Relaxed point defects in ZnAl2O4 (Fd-3m)

Each is one defect in a periodic cell, named by the atoms that it adds and removes. Nearby atoms may have rearranged, and its site needn't be the most stable one. Unless it was free, the lattice is the bulk crystal's, which may come from another functional.

One interstitial O atom (Al24O49Zn12, charge -1, atomic moments summing to 0.9 μB), relaxed in r2SCAN:
85
Lattice="-8.0786 -4.0393 4.0393 -4.0393 4.0393 8.0786 -4.0393 8.0786 -4.0393" pbc="T T T"
Al -3.995 6.056 -2.034
Al -6.037 8.058 -2.016
O -5.914 6.162 -1.89
O -9.915 3.944 -0.097
O -4.135 6.118 -0.111
O -5.965 7.897 -0.109
Al -1.995 1.988 -0.009
Al -8.041 4.036 -0.014
Al -6.049 6.026 -0.02
O -3.906 1.892 0.094
O -6.139 4.129 0.102
O -7.934 5.922 0.091
Zn -7.034 0.982 1.017
Zn -11.109 5.018 1
Zn -7.031 9.091 0.993
O -3.907 0.104 1.895
O -10.139 1.866 1.939
O -2.102 1.89 1.899
O -7.927 4.16 1.898
O -6.162 5.922 1.897
Al -4.001 2.009 2.008
Al -6.026 4.032 2.007
Al -8.081 6.07 1.989
O -8.162 -0.157 2.116
O -5.912 2.128 2.115
O -4.122 3.91 2.126
O -9.947 6.131 2.094
O -8.14 7.931 2.09
O -12.214 3.901 2.155
Zn -5.036 -1.012 3.043
Zn -9.062 3.047 3.002
Zn -5.03 7.002 3.043
O -10.945 7.53 3.815
O -9.557 8.906 3.804
O -8.18 -1.932 3.904
O -9.972 -0.154 3.892
O -4.134 2.125 3.907
O -5.927 3.943 3.894
O -8.272 6.251 3.938
Al -8.055 -0.007 4.003
Al -6.054 2.014 4.004
Al -4.009 4.011 4.043
Al -10.17 5.939 4.002
Al -7.956 8.148 3.994
O -7.958 1.909 4.07
Al -12.147 3.937 4.073
O -6.16 0.111 4.15
O -10.222 4.094 4.154
O -12.179 5.72 4.205
O -6.105 8.184 4.153
O -7.74 10.142 4.2
Zn -11.055 0.968 5.041
Zn -7.088 5.063 5.008
Zn -11.111 9.091 5.056
O -8.038 0.164 5.824
O -6.22 1.991 5.824
O -3.903 4.114 5.95
O -10.23 5.905 5.926
O -7.92 8.197 5.916
Al -8.086 2.036 5.992
O -11.983 4.077 5.992
Al -12.124 6.017 6.047
O -8.208 3.939 6.144
Al -10.105 4.016 6.072
O -5.926 6.145 6.149
Al -14.113 8.056 6.073
Al -6.106 0.052 6.158
O -9.979 2.129 6.164
O -14.001 6.156 6.202
O -12.221 7.934 6.196
Zn -9.067 7.05 7.012
Zn -8.972 -1.012 7.09
Zn -5.044 2.909 7.093
O -8.189 2.144 7.928
O -9.964 3.907 7.966
O -12.179 6.16 7.973
Al -10.063 1.991 8.076
Al -8.056 4.021 8.063
Al -14.035 6.083 8.113
O -10.18 0.088 8.196
O -11.969 1.867 8.198
O -6.153 4.128 8.185
O -10.186 1.884 9.984
Al -12.095 1.972 10.094
Al -14.105 4.016 10.095

One interstitial Zn atom (Al24O48Zn13, charge +2), relaxed in r2SCAN:
85
Lattice="-8.0786 -4.0393 4.0393 -4.0393 4.0393 8.0786 -4.0393 8.0786 -4.0393" pbc="T T T"
Al -2.028 4.05 -2.014
Al -4.045 6.082 -2.015
O -5.953 6.207 -1.906
O -9.993 3.98 -0.102
O -4.167 6.212 -0.116
O -5.992 7.978 -0.077
Al -2.047 2.029 -0.012
Al -8.096 4.075 0.003
Al -6.045 6.041 -0.028
O -3.957 1.899 0.111
O -6.194 4.195 0.117
O -7.98 6.026 0.118
Zn -7.089 1.018 1.007
Zn -11.136 5.086 1.014
O -10.219 1.917 1.911
O -2.173 1.907 1.891
O -7.983 4.194 1.905
O -6.199 6.018 1.902
Zn -6.262 8.48 1.861
Al -2.011 0.019 1.962
O -3.953 0.126 1.975
Al -4.083 2.095 1.966
Al -6.081 4.066 2.02
O -8.211 -0.121 2.123
O -5.987 2.173 2.113
O -12.255 3.956 2.144
O -4.186 3.97 2.12
Al -8.13 6.039 2.052
O -10.008 6.206 2.146
O -8.184 7.976 2.101
Zn -5.184 -1.142 2.92
Zn -9.098 3.051 3.038
Zn -4.959 6.935 3.125
O -8.218 -1.894 3.918
O -10.009 -0.111 3.916
O -4.225 2.181 3.876
O -5.981 3.968 3.913
O -8.218 6.212 3.93
O -9.996 7.997 3.923
Al -8.114 0.004 4.028
Al -6.135 2.091 4.017
Al -4.05 4.021 4.05
Al -12.091 4.068 4.018
O -6.132 0.123 4.143
O -7.991 1.901 4.142
Al -10.118 6.081 4.053
Al -8.126 8.105 4.091
O -6.185 8.216 4.079
Zn -3.881 0.389 4.203
O -10.226 4.173 4.17
O -12.013 5.963 4.172
O -7.966 10.001 4.165
Zn -11.117 1.023 5.033
Zn -11.125 9.124 5.045
Zn -7.106 5.065 5.059
O -7.994 0.119 5.926
O -6.209 1.907 5.926
O -3.956 4.135 5.949
O -12.091 4.177 5.956
O -10.226 5.957 5.959
O -7.967 8.213 5.951
Al -6.134 0.02 6.084
Al -8.112 2.03 6.051
Al -10.11 4.052 6.071
Al -12.084 6.143 6.083
O -10.016 2.15 6.168
O -8.221 3.931 6.168
O -13.991 6.233 6.222
O -5.971 6.189 6.162
O -12.241 8.018 6.186
Zn -9.115 -1.026 7.062
Zn -5.072 3.011 7.056
Zn -9.099 7.09 7.078
O -8.22 2.145 7.962
O -10.012 3.918 7.969
O -12.232 6.221 7.985
Al -10.107 1.993 8.055
Al -8.109 4.042 8.061
Al -14.133 6.147 8.135
O -10.228 0.094 8.182
O -11.991 1.854 8.227
O -6.212 4.155 8.182
O -10.277 1.855 9.94
Al -10.135 -0.012 10.082
Al -12.162 1.994 10.109

One interstitial Zn atom (Al24O48Zn13, charge +1, atomic moments summing to 0.8 μB), loosely relaxed in r2SCAN:
85
Lattice="-8.0786 -4.0393 4.0393 -4.0393 4.0393 8.0786 -4.0393 8.0786 -4.0393" pbc="T T T"
Al -2.031 4.054 -2.013
Al -4.044 6.08 -2.02
O -5.948 6.193 -1.918
O -5.934 7.964 -0.151
O -9.991 3.975 -0.102
O -4.157 6.197 -0.123
Al -2.044 2.029 -0.014
Al -8.094 4.065 0.005
Al -6.045 6.037 -0.029
O -3.951 1.908 0.102
O -6.191 4.177 0.11
O -7.977 5.978 0.122
Zn -7.09 1.011 1.007
Zn -11.129 5.084 1.005
Zn -6.282 8.509 1.823
O -3.952 0.132 1.927
O -10.22 1.921 1.917
O -2.169 1.912 1.883
O -7.989 4.178 1.908
O -6.202 5.964 1.897
Al -2.003 0.014 1.959
Al -4.08 2.089 1.962
Al -6.086 4.057 2.015
O -8.212 -0.117 2.13
O -5.989 2.167 2.11
O -12.234 3.946 2.123
O -4.186 3.967 2.116
Al -8.129 6.038 2.053
O -10.018 6.193 2.152
O -8.25 7.965 2.162
Zn -5.151 -1.119 2.947
Zn -9.103 3.052 3.038
Zn -4.991 6.961 3.101
O -8.219 -1.892 3.917
O -10.007 -0.108 3.917
O -4.236 2.204 3.865
O -5.985 3.966 3.914
O -8.222 6.198 3.942
O -10.015 7.985 3.942
Al -8.114 0.007 4.033
Al -6.138 2.088 4.019
Al -4.056 4.036 4.045
Al -12.087 4.061 4.01
O -6.174 0.131 4.145
O -7.999 1.909 4.149
Al -10.119 6.078 4.055
Al -8.129 8.101 4.091
O -6.185 8.219 4.134
Zn -3.852 0.42 4.236
O -10.222 4.173 4.167
O -12.012 5.961 4.17
O -7.969 10.001 4.165
Zn -11.119 1.023 5.035
Zn -11.132 9.122 5.048
Zn -7.102 5.064 5.061
O -8.004 0.12 5.936
O -6.219 1.911 5.93
O -3.954 4.149 5.947
O -12.04 4.179 5.953
O -10.22 5.96 5.958
O -7.971 8.213 5.955
Al -6.14 0.014 6.094
Al -8.115 2.03 6.056
Al -10.112 4.053 6.069
Al -12.083 6.136 6.081
O -10.014 2.149 6.171
O -8.222 3.932 6.172
O -5.967 6.189 6.166
O -13.983 6.255 6.232
O -12.241 8.014 6.187
Zn -9.123 -1.028 7.073
Zn -5.066 3.009 7.051
Zn -9.098 7.092 7.073
O -8.222 2.147 7.96
O -10.008 3.922 7.967
O -12.23 6.214 7.987
Al -10.111 2.006 8.06
Al -8.105 4.045 8.064
Al -14.136 6.137 8.134
O -10.233 0.109 8.185
O -11.999 1.874 8.218
O -6.202 4.158 8.174
O -10.266 1.877 9.951
Al -10.129 0.002 10.088
Al -12.157 2.006 10.107

One interstitial Al atom (Al25O48Zn12, charge +2, atomic moments summing to 0.7 μB), loosely relaxed in r2SCAN:
85
Lattice="-8.0786 -4.0393 4.0393 -4.0393 4.0393 8.0786 -4.0393 8.0786 -4.0393" pbc="T T T"
Al -2.031 4.047 -2.009
Al -4.026 6.099 -1.993
O -5.925 6.211 -1.877
O -9.954 4.018 -0.079
O -4.158 6.247 -0.078
O -6.123 8 -0.101
Al -2.05 1.996 -0.019
Al -8.067 4.056 0.021
Al -6.003 6.054 0.019
O -3.967 1.846 0.116
O -6.181 4.203 0.122
O -7.959 6.14 0.123
Zn -7.062 0.975 1.019
Zn -11.116 5.097 1.038
Zn -6.709 9.242 1.303
O -10.21 1.93 1.948
O -2.17 1.881 1.879
O -7.96 4.201 1.903
O -6.175 5.963 1.907
O -8.175 8.011 1.95
Al -1.985 0.008 1.979
Al -4.06 2.045 1.961
Al -6.06 4.048 2.022
O -8.213 -0.15 2.119
O -3.954 0.084 2.086
O -5.946 2.132 2.133
O -4.162 3.889 2.143
Al -8.063 6.052 2.08
O -12.248 3.977 2.186
O -9.956 6.21 2.159
Zn -5.123 -1.424 2.692
Zn -9.075 3.056 3.043
Zn -5.054 7.108 3.029
O -8.22 -1.938 3.889
O -10.013 -0.144 3.919
O -4.148 1.948 3.938
O -5.944 3.885 3.92
O -8.159 6.251 3.921
O -9.93 8.012 3.905
Al -8.119 -0.051 4.002
Al -4.11 0.056 4.039
Al -6.127 2.038 4.017
Al -4.057 4.011 4.033
O -5.998 0.062 4.105
O -7.966 1.84 4.112
Al -12.059 4.094 4.058
Al -10.074 6.097 4.055
Al -8.058 8.137 4.097
O -10.186 4.197 4.159
O -11.99 5.989 4.187
O -6.171 8.249 4.16
O -7.935 10.028 4.174
Zn -11.128 0.99 5.032
Zn -7.086 5.035 5.028
Zn -11.069 9.126 5.034
O -7.958 0.072 5.885
O -6.206 1.876 5.91
O -3.968 4.084 5.916
O -12.002 4.21 5.949
Al -8.105 1.989 6.026
Al -10.094 4.047 6.048
O -10.172 5.971 5.95
O -7.96 8.238 5.973
Al -6.108 0.002 6.089
O -9.998 2.123 6.125
O -8.203 3.893 6.137
Al -12.018 6.135 6.116
O -5.998 6.163 6.164
O -12.207 8.068 6.208
O -13.87 6.314 6.335
Zn -9.096 -1.037 7.039
Zn -5.087 2.994 7.068
Zn -9.077 7.1 7.085
O -8.235 2.106 7.947
O -9.997 3.89 7.947
Al -10.17 1.968 7.973
Al -8.109 4.001 8.012
O -12.171 6.228 8.026
O -12.074 1.856 8.13
O -10.252 0.045 8.162
O -6.235 4.115 8.203
Al -14.086 6.132 8.18
O -10.394 1.805 9.824
Al -12.227 1.972 10.043
Al -10.124 0.005 10.094

O in place of one Zn atom (Al24O49Zn11, charge +2), loosely relaxed in r2SCAN:
84
Lattice="-8.0786 -4.0393 4.0393 -4.0393 4.0393 8.0786 -4.0393 8.0786 -4.0393" pbc="T T T"
Al -4.026 6.014 -2.047
O -5.924 6.166 -1.931
O -9.945 3.894 -0.131
O -4.13 6.172 -0.142
O -5.927 7.958 -0.117
Al -2.041 2.01 0.025
Al -8.048 4.04 0.005
Al -6.027 6.05 -0.029
O -3.918 1.898 0.137
O -6.16 4.159 0.111
O -7.948 5.946 0.122
Zn -7.06 1.013 1.019
Zn -7.078 9.076 0.998
O -11.025 5.173 1.09
O -10.293 5.91 1.817
O -3.919 0.114 1.918
O -10.218 1.873 1.895
O -2.125 1.905 1.917
O -7.954 4.174 1.9
O -6.099 5.946 1.886
Al -2.035 0.014 2.01
Al -4.03 2.017 2.035
Al -6.018 4.029 2.008
Al -7.906 6.041 1.992
O -8.191 -0.126 2.139
O -5.938 2.143 2.131
O -4.133 3.921 2.131
O -8.279 7.877 2.084
O -12.241 3.899 2.167
Zn -5.052 -1.001 3.037
Zn -9.104 3.035 3.01
Zn -5.002 7.058 3.054
O -8.279 6.124 3.834
O -10.029 7.878 3.836
O -8.193 -1.857 3.921
O -9.975 -0.126 3.922
O -4.156 2.137 3.935
O -5.936 3.954 3.907
Al -8.077 0.054 4.036
Al -6.06 2.065 4.02
Al -4.022 4.04 4.035
Al -8.095 8.047 4.018
O -7.964 1.935 4.149
Al -12.108 4.041 4.066
O -6.198 8.145 4.133
O -7.984 9.939 4.13
O -6.174 0.14 4.167
O -10.212 4.175 4.16
O -11.99 5.946 4.166
Al -10.12 6.041 4.208
Zn -7.071 5.041 5.043
Zn -11.117 9.076 5.037
Zn -11.094 1.013 5.054
O -7.946 0.139 5.938
O -6.175 1.988 5.938
O -3.908 4.161 5.94
O -7.981 8.145 5.915
Al -6.079 0.18 6.035
O -12.001 4.157 5.953
O -10.227 5.945 6.014
Al -8.093 2.065 6.053
Al -10.105 4.028 6.097
Al -12.142 6.049 6.086
Al -6.062 8.051 6.051
O -9.982 2.143 6.176
O -8.206 3.954 6.177
O -14.043 6.165 6.187
O -5.925 6.154 6.187
O -12.23 7.957 6.185
Zn -9.076 -1.003 7.062
Zn -5.022 3.083 7.092
Zn -9.061 7.058 7.112
O -8.178 2.137 7.957
O -9.983 3.92 7.982
O -12.255 6.17 7.981
Al -10.078 2.016 8.084
Al -8.079 4.04 8.091
Al -14.16 6.015 8.088
O -10.195 0.113 8.192
O -11.977 1.898 8.195
O -6.173 4.162 8.206
O -10.195 1.904 9.988
Al -10.102 0.013 10.077
Al -12.087 2.008 10.073

O in place of one Zn atom (Al24O49Zn11, charge -2), loosely relaxed in r2SCAN:
84
Lattice="-8.0786 -4.0393 4.0393 -4.0393 4.0393 8.0786 -4.0393 8.0786 -4.0393" pbc="T T T"
Al -4.061 6.076 -2.043
Al -6.028 8.055 -2.026
O -5.971 6.104 -1.939
O -9.949 3.884 -0.154
O -4.178 6.104 -0.104
O -5.981 7.916 -0.103
Al -1.964 2.008 0.001
Al -8.128 4.036 -0.015
O -7.873 5.924 0.029
Al -6.042 6.015 -0.049
O -3.915 1.894 0.112
O -6.171 4.117 0.111
Zn -7.065 1.003 1.009
Zn -7.04 9.116 0.966
O -9.774 6.399 1.518
O -3.925 0.099 1.91
O -10.24 1.881 1.896
O -2.139 1.9 1.907
O -7.957 4.172 1.883
O -6.158 5.93 1.89
Al -8.024 6.084 1.936
Al -4.025 2.008 2.011
Al -6.055 4.038 1.991
O -8.219 -0.106 2.084
O -5.938 2.155 2.101
O -4.147 3.921 2.13
O -8.14 8.025 2.121
O -12.317 3.825 2.187
O -10.614 5.605 2.38
Zn -9.171 3.106 2.967
Zn -5.08 -1.048 3.077
Zn -5.068 7.044 3.063
O -8.269 6.141 3.833
O -10.019 7.893 3.826
O -8.231 -1.858 3.865
O -10.011 -0.104 3.896
O -4.163 2.149 3.905
O -5.951 3.947 3.9
Al -8.079 -0.026 4
O -6.182 0.233 4.047
Al -6.091 2.068 3.995
Al -12.147 3.993 4.014
Al -4.016 4.034 4.03
Al -8.1 8.068 4.001
O -8.001 1.948 4.124
Al -10.175 5.986 4.084
O -6.204 8.179 4.145
O -7.997 9.955 4.137
O -10.254 4.053 4.262
O -12.098 5.884 4.27
Zn -11.098 1.002 5.047
Zn -7.115 5.06 5.013
Zn -11.111 9.029 5.01
O -7.943 0.14 5.903
O -6.174 1.951 5.916
O -3.923 4.142 5.917
O -7.998 8.166 5.905
Al -6.031 0.075 5.969
Al -8.088 2.027 6.028
O -12.022 4.109 5.996
O -10.222 5.913 5.967
Al -6.081 8.068 6.037
Al -10.129 3.997 6.096
Al -12.157 6.015 6.1
O -5.98 6.165 6.133
Al -14.135 8.064 6.104
O -9.983 2.1 6.203
O -8.205 3.925 6.176
O -14.043 6.145 6.184
O -12.212 7.923 6.15
Zn -8.986 -1.077 7.024
Zn -5.023 3.066 7.086
Zn -9.084 7.053 7.068
O -8.176 2.121 7.948
O -9.972 3.9 7.98
O -12.231 6.141 7.971
Al -10.077 1.978 8.093
Al -8.067 4.027 8.087
Al -14.17 6.106 8.087
O -10.184 0.08 8.187
O -11.988 1.886 8.198
O -6.188 4.145 8.184
O -10.199 1.891 9.968
Al -12.113 2.005 10.135

O in place of one Zn atom (Al24O49Zn11, charge -4), loosely relaxed in r2SCAN:
84
Lattice="-8.0786 -4.0393 4.0393 -4.0393 4.0393 8.0786 -4.0393 8.0786 -4.0393" pbc="T T T"
Al -4.113 6.036 -2.145
O -4.423 7.8 -2.149
O -6.046 6.055 -1.939
O -9.948 3.88 -0.19
O -4.138 6.167 -0.225
O -5.972 7.94 -0.186
Al -6.023 6.077 -0.066
Al -2.001 2.034 0.017
Al -8.123 4.04 -0.009
O -7.913 5.948 0.028
O -3.939 1.929 0.143
O -6.132 4.177 0.094
Zn -6.969 9.113 0.929
Zn -7.104 1.044 1.037
O -7.871 4.193 1.849
O -6.144 5.983 1.846
O -9.827 6.519 1.831
O -3.97 0.131 1.931
O -10.253 1.828 1.857
O -2.174 1.927 1.916
Al -8.078 6.13 1.882
Al -2.092 -0.047 2.003
Al -4.047 2.057 2.021
Al -6.049 4.095 1.974
O -8.224 -0.104 2.114
O -5.94 2.192 2.114
O -4.147 3.977 2.138
O -8.066 8.084 2.103
O -10.416 4.472 2.483
Zn -9.172 3.122 2.971
Zn -5.12 -1.025 3.109
Zn -5.072 7.049 3.054
Al -10.105 5.859 3.541
Al -11.781 4.005 3.557
O -8.225 6.137 3.811
O -9.963 7.991 3.828
O -8.262 -1.839 3.895
O -10.039 -0.076 3.915
O -4.171 2.176 3.915
O -5.957 3.981 3.911
Al -8.102 -0.004 4.035
Al -6.109 2.102 4.005
Al -8.091 8.048 3.972
O -6.202 0.257 4.065
O -8.007 1.961 4.136
Al -4.037 4.055 4.054
O -11.932 5.869 4.104
O -7.975 9.935 4.074
O -6.203 8.155 4.151
O -10.196 3.86 4.567
Zn -11.1 1.129 5.036
Zn -7.175 5.05 5.044
Zn -11.113 8.975 4.987
O -7.976 0.178 5.929
O -6.19 1.999 5.919
O -3.939 4.146 5.945
O -8.008 8.155 5.879
Al -6.004 0.138 5.998
Al -12.077 6.007 6.04
Al -6.098 8.074 6.036
Al -8.13 2.057 6.06
O -10.23 5.924 6.073
O -13.987 6.151 6.139
O -12.213 7.914 6.132
Al -14.129 8.044 6.106
Al -10.19 4.075 6.248
O -12.026 4.195 6.201
O -6.001 6.171 6.154
O -9.995 2.055 6.322
O -8.205 3.93 6.259
Zn -9.021 -1.054 7.045
Zn -9.103 7.069 7.048
Zn -5.041 3.094 7.141
O -8.189 2.129 8.001
O -12.229 6.188 8.002
Al -10.083 1.975 8.149
O -9.974 3.896 8.092
Al -8.098 4.044 8.115
Al -14.138 6.097 8.076
O -10.198 0.069 8.223
O -12.004 1.889 8.242
O -6.26 4.179 8.169
O -10.216 1.884 10.009
Al -12.131 2.009 10.165

O in place of one Zn atom (Al24O49Zn11, charge +1, atomic moments summing to 0.9 μB), loosely relaxed in r2SCAN:
84
Lattice="-8.0786 -4.0393 4.0393 -4.0393 4.0393 8.0786 -4.0393 8.0786 -4.0393" pbc="T T T"
Al -4.031 6.031 -2.039
O -5.936 6.158 -1.926
O -9.948 3.88 -0.135
O -4.144 6.152 -0.129
O -5.943 7.949 -0.116
Al -2.054 2.011 0.026
Al -8.068 4.026 -0.002
Al -6.04 6.045 -0.026
O -3.93 1.9 0.126
O -6.169 4.148 0.109
O -7.951 5.934 0.11
Zn -7.059 1.01 1.011
Zn -7.078 9.069 1
O -10.929 5.367 1.193
O -3.922 0.109 1.916
O -10.219 1.865 1.894
O -2.133 1.903 1.911
O -7.955 4.156 1.895
O -6.139 5.938 1.89
Al -2.022 0.003 2.014
Al -4.038 2.01 2.031
Al -6.035 4.029 2.008
Al -7.979 6.032 1.985
O -10.107 6.088 2.006
O -8.189 -0.127 2.134
O -5.942 2.138 2.136
O -4.141 3.915 2.13
O -8.249 7.901 2.097
O -12.247 3.88 2.167
Zn -5.056 -1.012 3.041
Zn -9.118 3.038 2.997
Zn -5.029 7.063 3.03
O -8.201 -1.836 3.911
O -9.979 -0.127 3.924
O -4.155 2.136 3.931
O -5.934 3.944 3.913
O -8.256 6.128 3.858
O -10.017 7.903 3.865
Al -8.078 0.066 4.034
Al -6.059 2.052 4.03
Al -12.115 4.026 4.046
Al -4.021 4.037 4.03
Al -8.095 8.049 4.019
O -7.968 1.941 4.145
Al -10.128 6.033 4.134
O -6.194 8.151 4.141
O -7.978 9.94 4.136
O -6.178 0.141 4.155
O -10.218 4.156 4.158
O -12.003 5.935 4.162
Zn -7.072 5.043 5.041
Zn -11.116 9.07 5.038
Zn -11.102 1.011 5.054
O -7.958 0.141 5.934
O -6.168 1.953 5.945
O -12.004 4.147 5.944
O -3.911 4.162 5.937
O -7.972 8.151 5.92
Al -6.078 0.11 6.035
O -10.223 5.938 5.974
Al -8.082 2.052 6.053
Al -10.105 4.029 6.078
Al -12.14 6.044 6.074
Al -6.06 8.052 6.053
O -9.976 2.138 6.17
O -8.2 3.944 6.179
O -5.919 6.148 6.194
O -14.039 6.157 6.177
O -12.23 7.948 6.171
Zn -9.072 -1.013 7.056
Zn -5.021 3.072 7.091
Zn -9.083 7.062 7.086
O -8.182 2.136 7.957
O -9.983 3.915 7.972
O -12.242 6.152 7.969
Al -10.081 2.01 8.074
Al -8.082 4.037 8.092
Al -14.153 6.031 8.082
O -10.196 0.109 8.19
O -11.987 1.901 8.182
O -6.175 4.162 8.202
O -10.201 1.903 9.979
Al -10.099 0.002 10.091
Al -12.086 2.011 10.058

O in place of one Zn atom (Al24O49Zn11, charge -1, atomic moments summing to 0.9 μB), loosely relaxed in r2SCAN:
84
Lattice="-8.0786 -4.0393 4.0393 -4.0393 4.0393 8.0786 -4.0393 8.0786 -4.0393" pbc="T T T"
Al -4.04 6.067 -2.044
Al -6.019 8.083 -2.03
O -5.944 6.145 -1.94
O -9.952 3.883 -0.15
O -4.171 6.121 -0.113
O -5.962 7.924 -0.108
Al -1.96 2.014 -0.006
Al -8.129 4.026 -0.017
Al -6.048 6.024 -0.046
O -3.904 1.896 0.115
O -6.177 4.131 0.104
O -7.907 5.936 0.06
Zn -7.062 0.998 1.001
Zn -7.057 9.096 0.975
O -9.847 6.272 1.533
O -3.91 0.106 1.91
O -10.237 1.873 1.887
O -2.124 1.905 1.909
O -7.967 4.16 1.885
O -6.152 5.935 1.892
Al -4.017 2.011 2.01
Al -6.049 4.032 1.988
Al -7.997 6.049 1.956
O -8.216 -0.103 2.08
O -5.933 2.15 2.1
O -4.147 3.919 2.128
O -8.202 7.963 2.096
O -12.255 3.867 2.196
O -10.803 5.748 2.328
Zn -5.067 -1.025 3.033
Zn -9.142 3.054 2.984
Zn -5.045 7.041 3.073
O -8.301 6.116 3.823
O -10.04 7.871 3.818
O -8.224 -1.86 3.866
O -10.015 -0.101 3.891
O -4.161 2.143 3.908
O -5.949 3.944 3.893
Al -8.09 -0.029 3.994
Al -6.083 2.064 3.991
Al -4.016 4.034 4.033
Al -8.113 8.058 4
O -6.175 0.208 4.072
O -7.989 1.932 4.125
Al -12.14 3.989 4.051
Al -10.167 5.984 4.145
O -6.221 8.166 4.13
O -8 9.945 4.132
O -10.232 4.092 4.228
O -12.07 5.894 4.263
Zn -11.101 0.999 5.045
Zn -7.106 5.054 5.012
Zn -11.109 9.05 5.023
O -7.944 0.137 5.905
O -6.168 1.955 5.916
O -3.918 4.145 5.919
O -8.003 8.162 5.897
Al -6.05 0.107 5.964
Al -8.085 2.029 6.029
O -12.01 4.107 5.982
O -10.218 5.913 5.986
Al -6.077 8.055 6.03
Al -10.115 3.997 6.098
Al -12.156 6.02 6.107
O -5.981 6.162 6.126
Al -14.137 8.066 6.105
O -9.978 2.108 6.192
O -8.2 3.924 6.173
O -14.044 6.135 6.175
O -12.208 7.929 6.154
Zn -9.022 -1.051 7.05
Zn -5.018 3.073 7.085
Zn -9.069 7.054 7.089
O -8.169 2.126 7.946
O -9.962 3.898 7.979
O -12.233 6.135 7.969
Al -10.075 1.982 8.093
Al -8.056 4.033 8.086
Al -14.167 6.099 8.076
O -10.185 0.087 8.192
O -11.982 1.884 8.2
O -6.171 4.151 8.189
O -10.197 1.892 9.971
Al -12.111 2.008 10.134

O in place of one Zn atom (Al24O49Zn11, charge -3, atomic moments summing to 0.9 μB), relaxed in r2SCAN:
84
Lattice="-8.0786 -4.0393 4.0393 -4.0393 4.0393 8.0786 -4.0393 8.0786 -4.0393" pbc="T T T"
Al -4.097 6.076 -2.092
O -6.038 6.164 -1.966
O -9.94 3.884 -0.159
O -4.286 6.053 -0.223
O -5.958 7.966 -0.16
Al -6.089 6.067 -0.07
Al -1.993 2.056 -0.016
Al -8.119 4.031 -0.024
O -3.952 1.933 0.079
O -6.196 4.128 0.053
O -7.954 5.946 0.057
Zn -7.023 9.125 0.929
Zn -7.077 1.03 1.009
O -3.948 0.156 1.895
O -10.237 1.874 1.853
O -2.168 1.946 1.879
O -7.917 4.164 1.855
O -6.185 5.963 1.851
Al -8.134 6.085 1.945
Al -2.01 0.011 1.988
Al -4.044 2.067 1.985
O -12.35 3.842 2.042
Al -6.055 4.08 1.961
O -9.916 6.412 1.979
O -8.21 -0.089 2.095
O -5.941 2.179 2.099
O -4.153 3.978 2.109
O -8.13 8.061 2.089
Zn -9.106 3.03 2.953
Zn -5.06 7.057 3.002
Zn -5.065 -0.999 3.05
O -10.258 4.585 3.17
Al -11.966 4.002 3.835
O -8.25 -1.838 3.873
O -10.018 -0.067 3.892
O -4.168 2.181 3.891
O -5.954 3.968 3.895
Al -10.129 6.197 3.852
O -8.175 6.227 3.856
O -9.964 8.047 3.877
Al -8.079 -0.014 4.021
Al -6.081 2.077 4.003
Al -4.036 4.07 4.026
Al -8.048 8.105 3.969
O -6.163 0.207 4.08
O -7.952 1.922 4.131
O -12.03 5.975 4.135
O -6.163 8.202 4.12
O -7.968 9.976 4.101
O -10.363 3.176 4.534
Zn -11.082 1.161 4.994
Zn -7.133 5.065 5.015
Zn -11.128 9.058 5.03
O -10.183 5.856 5.796
O -7.944 0.155 5.923
O -6.172 1.97 5.919
O -3.945 4.166 5.931
O -7.993 8.183 5.87
Al -6.015 0.085 5.977
O -12.036 4.18 5.966
Al -12.131 6.03 6.003
Al -6.083 8.094 6.028
Al -8.097 2.017 6.06
Al -10.155 3.952 6.117
O -14.025 6.16 6.149
O -5.991 6.192 6.131
O -12.214 7.929 6.133
Al -14.153 8.061 6.115
O -8.229 3.91 6.169
O -9.942 1.953 6.385
Zn -9.076 -0.995 7.017
Zn -9.127 7.056 6.976
Zn -5.036 3.08 7.101
O -12.198 6.151 7.922
O -8.159 2.171 8.003
O -9.986 3.921 7.989
Al -8.083 4.061 8.076
Al -14.138 6.103 8.063
O -10.21 0.077 8.246
O -12.004 1.917 8.217
Al -10.071 1.982 8.16
O -6.216 4.195 8.154
O -10.21 1.904 10.001
Al -12.133 2.024 10.143
